Relaxed structures: Fm-3m Pt(110) on P-3m1 Mg3Sb2(10-11)

10 cells of Pt(110) on 3 of Mg3Sb2(10-11), with [1-1-4] along [2-1-1-3]; the film is strained by +2.3% and +0.3% in the plane and −1.3% along its normal. The learned potential PET-MAD placed the film on the substrate, for up to three pairs of terminations. DFT then relaxed up to 6 Å on each side of the interface, with the rest of the substrate held and the rest of the film rigid, and the same atoms of each slab alone.

The interface (Mg63Pt90Sb42), relaxed in r2SCAN+rVV10:
195
Lattice="2.2795 8.2143 0 -13.6772 0 0 0 0 48" pbc="T T F"
Mg -9.121 1.534 6.708
Mg -4.562 1.534 6.708
Mg -0.003 1.534 6.708
Sb -11.401 3.074 7.077
Sb -6.842 3.074 7.077
Sb -2.283 3.074 7.077
Sb -11.401 7.112 7.719
Sb -6.842 7.112 7.719
Sb -2.283 7.112 7.719
Mg -9.119 5.121 7.762
Mg -4.56 5.121 7.762
Mg -0.001 5.121 7.762
Mg -11.402 0.375 8.557
Mg -6.842 0.375 8.557
Mg -2.283 0.375 8.557
Mg -11.396 3.335 9.909
Mg -6.837 3.335 9.909
Mg -2.277 3.335 9.909
Sb -9.12 4.881 10.635
Sb -4.561 4.881 10.635
Sb -0.001 4.881 10.635
Mg -11.394 6.996 10.842
Mg -6.835 6.996 10.842
Mg -2.276 6.996 10.842
Sb -11.398 0.794 11.341
Sb -6.839 0.794 11.341
Sb -2.28 0.794 11.341
Mg -9.118 2.308 12.011
Mg -4.559 2.308 12.011
Mg 0 2.308 12.011
Mg -9.118 5.255 13.398
Mg -4.559 5.255 13.398
Mg 0 5.255 13.398
Sb -11.398 6.769 14.069
Sb -6.839 6.769 14.069
Sb -2.28 6.769 14.069
Mg -11.398 0.623 14.436
Mg -6.839 0.623 14.436
Mg -2.28 0.623 14.436
Sb -9.118 2.692 14.803
Sb -4.559 2.692 14.803
Sb 0 2.692 14.803
Mg -11.398 4.206 15.474
Mg -6.839 4.206 15.474
Mg -2.28 4.206 15.474
Mg -11.398 7.153 16.86
Mg -6.839 7.153 16.86
Mg -2.28 7.153 16.86
Sb -11.398 0.453 17.531
Sb -6.839 0.453 17.531
Sb -2.28 0.453 17.531
Mg -9.118 2.521 17.898
Mg -4.559 2.521 17.898
Mg 0 2.521 17.898
Sb -11.398 4.589 18.265
Sb -6.839 4.589 18.265
Sb -2.28 4.589 18.265
Mg -9.118 6.104 18.936
Mg -4.559 6.104 18.936
Mg 0 6.104 18.936
Mg -11.398 0.836 20.322
Mg -6.839 0.836 20.322
Mg -2.28 0.836 20.322
Sb -9.118 2.35 20.993
Sb -4.559 2.35 20.993
Sb 0 2.35 20.993
Mg -11.398 4.419 21.36
Mg -6.839 4.419 21.36
Mg -2.28 4.419 21.36
Sb -9.118 6.487 21.727
Sb -4.559 6.487 21.727
Sb 0 6.487 21.727
Mg -11.398 8.002 22.398
Mg -6.839 8.002 22.398
Mg -2.28 8.002 22.398
Mg -9.118 2.734 23.785
Mg -4.559 2.734 23.785
Mg 0 2.734 23.785
Sb -6.84 4.267 24.326
Mg -9.244 6.323 24.611
Sb -11.368 4.154 24.719
Mg -4.456 6.306 24.74
Mg 0.102 6.266 24.727
Sb -2.307 4.128 24.879
Sb -9.023 0.136 25.106
Sb 0.05 0.196 25.089
Sb -4.625 0.144 25.226
Mg -6.904 1.755 25.784
Mg -2.243 1.367 25.998
Mg -11.317 1.504 26.111
Mg -6.793 5.285 26.868
Mg -11.034 4.761 27.538
Sb -9.014 6.965 27.535
Sb -0.035 6.117 27.684
Mg -2.735 3.898 27.773
Mg -5.163 0.241 28.215
Sb -4.627 6.251 28.287
Sb -6.869 2.792 28.394
Sb -2.051 1.073 29.035
Mg -8.454 0.346 29.14
Sb -11.068 2.093 29.11
Mg -11.175 7.217 29.234
Mg 0.211 3.853 29.273
Pt -2.109 5.851 29.28
Mg -8.341 5.108 29.435
Pt -8.645 7.825 30.226
Pt -10.992 4.594 30.299
Pt 0.351 1.389 30.356
Pt -8.784 2.763 30.352
Pt -2.006 3.214 30.444
Pt 0.372 6.282 30.438
Pt -6.298 1.403 30.509
Pt -6.258 6.307 30.512
Pt -1.701 8.188 30.494
Mg -4.254 4.565 30.587
Pt -6.511 3.856 31.844
Pt -11.008 7.066 31.822
Pt -4.046 7.205 31.843
Pt -8.672 0.489 31.885
Pt -1.788 0.649 31.918
Pt -11.03 2.132 31.862
Pt -4.131 2.261 31.936
Pt 0.389 3.859 31.908
Pt -8.732 5.509 31.886
Pt -1.932 5.535 31.94
Pt -13.253 1.38 33.243
Pt -8.765 2.991 33.22
Pt -10.994 4.644 33.207
Pt -4.19 4.706 33.242
Pt -6.436 6.306 33.233
Pt 0.428 6.332 33.227
Pt -8.716 7.928 33.191
Pt -6.43 1.427 33.264
Pt -1.877 3.071 33.27
Pt -1.839 7.99 33.279
Pt -8.713 0.555 34.614
Pt -1.86 0.568 34.613
Pt -11.008 2.196 34.592
Pt -4.154 2.233 34.636
Pt -6.454 3.864 34.599
Pt 0.405 3.872 34.625
Pt -8.725 5.476 34.617
Pt -1.871 5.51 34.618
Pt -10.969 7.136 34.597
Pt -4.157 7.147 34.594
Pt -13.273 1.393 35.992
Pt -6.434 1.393 35.992
Pt -8.713 3.036 35.992
Pt -1.875 3.036 35.992
Pt -10.993 4.679 35.992
Pt -4.154 4.679 35.992
Pt -6.434 6.322 35.992
Pt 0.405 6.322 35.992
Pt -8.713 7.964 35.992
Pt -1.875 7.964 35.992
Pt -8.712 0.573 37.332
Pt -1.873 0.573 37.332
Pt -10.991 2.216 37.332
Pt -4.153 2.216 37.332
Pt -6.432 3.859 37.332
Pt 0.406 3.859 37.332
Pt -8.712 5.502 37.332
Pt -1.873 5.502 37.332
Pt -10.991 7.144 37.332
Pt -4.153 7.144 37.332
Pt -13.268 1.396 38.685
Pt -6.429 1.396 38.685
Pt -8.709 3.039 38.685
Pt -1.87 3.039 38.685
Pt -10.989 4.682 38.685
Pt -4.15 4.682 38.685
Pt -6.429 6.325 38.685
Pt 0.409 6.325 38.685
Pt -8.709 7.968 38.685
Pt -1.87 7.968 38.685
Pt -8.702 0.576 40.188
Pt -1.863 0.576 40.188
Pt -10.981 2.219 40.188
Pt -4.143 2.219 40.188
Pt -6.422 3.862 40.188
Pt 0.417 3.862 40.188
Pt -8.702 5.505 40.188
Pt -1.863 5.505 40.188
Pt -10.981 7.147 40.188
Pt -4.143 7.147 40.188
Pt -13.258 1.397 41.317
Pt -6.419 1.397 41.317
Pt -8.699 3.04 41.317
Pt -1.86 3.04 41.317
Pt -10.978 4.683 41.317
Pt -4.14 4.683 41.317
Pt -6.419 6.325 41.317
Pt 0.419 6.325 41.317
Pt -8.699 7.968 41.317
Pt -1.86 7.968 41.317

The strained slab of Fm-3m Pt(110) alone (Pt90), relaxed in r2SCAN+rVV10:
90
Lattice="2.2795 8.2143 0 -13.6772 0 0 0 0 24" pbc="T T F"
Pt -13.241 1.365 6.687
Pt -6.403 1.366 6.687
Pt -8.683 3.009 6.687
Pt -1.844 3.008 6.687
Pt -10.961 4.651 6.687
Pt -4.123 4.652 6.687
Pt -6.402 6.295 6.687
Pt 0.437 6.294 6.687
Pt -8.681 7.937 6.687
Pt -1.843 7.937 6.688
Pt -8.684 0.545 7.802
Pt -1.846 0.545 7.802
Pt -10.965 2.188 7.803
Pt -4.126 2.188 7.802
Pt -6.405 3.831 7.802
Pt 0.433 3.83 7.802
Pt -8.684 5.473 7.802
Pt -1.845 5.473 7.802
Pt -10.963 7.116 7.802
Pt -4.125 7.116 7.803
Pt -13.252 1.369 9.322
Pt -6.413 1.368 9.322
Pt -8.693 3.011 9.322
Pt -1.854 3.011 9.322
Pt -10.972 4.654 9.322
Pt -4.134 4.654 9.322
Pt -6.413 6.297 9.322
Pt 0.426 6.297 9.322
Pt -8.692 7.94 9.322
Pt -1.854 7.94 9.322
Pt -8.695 0.548 10.625
Pt -1.857 0.548 10.625
Pt -10.975 2.191 10.625
Pt -4.136 2.191 10.625
Pt -6.416 3.833 10.624
Pt 0.423 3.834 10.624
Pt -8.695 5.476 10.624
Pt -1.856 5.476 10.624
Pt -10.974 7.119 10.625
Pt -4.136 7.119 10.625
Pt -13.255 1.369 12.014
Pt -6.416 1.369 12.014
Pt -8.695 3.012 12.014
Pt -1.857 3.012 12.014
Pt -10.975 4.655 12.014
Pt -4.136 4.655 12.014
Pt -6.416 6.298 12.014
Pt 0.423 6.298 12.014
Pt -8.695 7.941 12.014
Pt -1.857 7.941 12.014
Pt -8.694 0.549 13.354
Pt -1.855 0.549 13.354
Pt -10.973 2.192 13.354
Pt -4.135 2.192 13.354
Pt -6.414 3.835 13.354
Pt 0.424 3.835 13.354
Pt -8.694 5.478 13.354
Pt -1.855 5.478 13.354
Pt -10.973 7.12 13.354
Pt -4.135 7.12 13.354
Pt -13.25 1.373 14.706
Pt -6.411 1.373 14.706
Pt -8.691 3.015 14.706
Pt -1.852 3.015 14.706
Pt -10.97 4.658 14.706
Pt -4.132 4.658 14.706
Pt -6.411 6.301 14.706
Pt 0.427 6.301 14.706
Pt -8.691 7.944 14.706
Pt -1.852 7.944 14.706
Pt -8.684 0.552 16.21
Pt -1.845 0.552 16.21
Pt -10.963 2.195 16.21
Pt -4.125 2.195 16.21
Pt -6.404 3.838 16.21
Pt 0.435 3.838 16.21
Pt -8.684 5.481 16.21
Pt -1.845 5.481 16.21
Pt -10.963 7.124 16.21
Pt -4.125 7.124 16.21
Pt -13.24 1.373 17.338
Pt -6.401 1.373 17.338
Pt -8.681 3.016 17.338
Pt -1.842 3.016 17.338
Pt -10.96 4.659 17.338
Pt -4.122 4.659 17.338
Pt -6.401 6.302 17.338
Pt 0.437 6.302 17.338
Pt -8.681 7.945 17.338
Pt -1.842 7.945 17.338
